Relaxed structures: GaAs0.5625Sb0.4375/In0.5625Al0.125Ga0.3125As on InP(001)

Each layer is strained to the substrate's lattice, and an alloy is one quasirandom cell.

A superlattice of the two layers (Al2As39Ga33In13Sb9), relaxed in r2SCAN:
96
Lattice="8.3226 0 0 0 8.3226 0 0 0 35.1765" pbc="T T T"
Ga 0.091 0.004 0.703
Ga 0.01 4.153 0.793
Ga 4.061 8.294 0.753
Ga 4.15 4.179 0.855
As 2.056 0.008 2.181
As 2.057 4.151 2.197
As 6.265 4.16 2.22
Sb 6.258 8.298 2.2
Ga 2.007 6.238 3.534
Ga 2.069 2.084 3.587
Ga 6.246 2.153 3.689
Ga 6.343 6.141 3.676
As 0.04 2.093 5.024
As 4.113 2.097 5.026
As 0.064 6.224 5.045
Sb 4.124 6.227 5.085
Ga 0.083 0.007 6.403
Ga 0.101 4.149 6.426
Ga 4.061 0.122 6.509
Ga 4.048 4.04 6.533
As 2.038 0.036 7.927
Sb 6.269 0.041 7.947
As 2.04 4.121 7.937
Sb 6.268 4.121 7.956
Ga 2.07 6.229 9.266
Ga 1.983 2.091 9.374
Ga 6.238 6.248 9.463
Ga 6.366 2.076 9.578
As 0.072 2.098 10.95
Sb 4.117 2.081 10.94
Sb 0.052 6.233 10.947
Sb 4.098 6.234 10.945
Ga 0.115 0.114 12.393
Ga 4.033 0.004 12.509
Ga 0.034 4.055 12.463
Ga 4.138 4.149 12.537
As 2.033 0.038 13.939
Sb 6.274 0.035 13.891
As 2.066 4.124 13.901
As 6.262 4.105 13.864
Ga 1.984 6.22 15.234
Ga 6.353 6.124 15.268
Ga 2.087 2.106 15.362
Ga 6.227 2.178 15.43
As 0.022 2.182 16.746
As 0.013 6.139 16.699
Sb 4.162 6.231 16.713
As 4.131 2.1 16.813
Ga 4.152 0.06 18.233
Ga 4.131 4.109 18.245
Ga 0.036 4.175 18.188
In 0.008 8.308 18.205
As 6.255 4.152 19.536
As 2.073 4.237 19.629
As 6.14 0.019 19.659
As 2.181 8.238 19.707
Ga 2.124 6.209 21.134
In 2.098 2.103 21.162
In 6.217 2.126 21.201
In 6.204 6.206 21.172
As 0.12 6.245 22.574
As 0.018 2.077 22.707
As 4.042 6.132 22.697
As 4.133 2.188 22.793
In 0.071 4.194 24.22
Al 4.104 4.179 24.212
In 0.075 8.291 24.227
In 4.102 8.302 24.217
As 6.137 4.185 25.576
As 6.247 8.316 25.698
As 2.202 4.175 25.795
As 2.092 0.002 25.916
Ga 2.118 2.126 27.232
In 6.204 2.127 27.208
Al 2.116 6.214 27.227
In 6.201 6.211 27.215
As 0.101 2.191 28.643
As 0.094 6.134 28.616
As 4.061 6.246 28.735
As 4.056 2.084 28.765
Ga 0.05 4.181 30.096
Ga 4.115 4.186 30.115
In 0.054 8.309 30.092
Ga 4.097 8.303 30.133
As 6.245 4.167 31.406
As 2.081 4.255 31.54
As 6.147 8.32 31.484
As 2.166 8.223 31.661
In 6.207 2.103 33.029
In 6.227 6.222 33.046
In 2.111 2.122 33.061
Ga 2.092 6.191 33.077
As 0.091 6.219 34.538
As 8.32 2.101 34.582
As 4.066 6.201 34.571
As 4.161 2.108 34.67
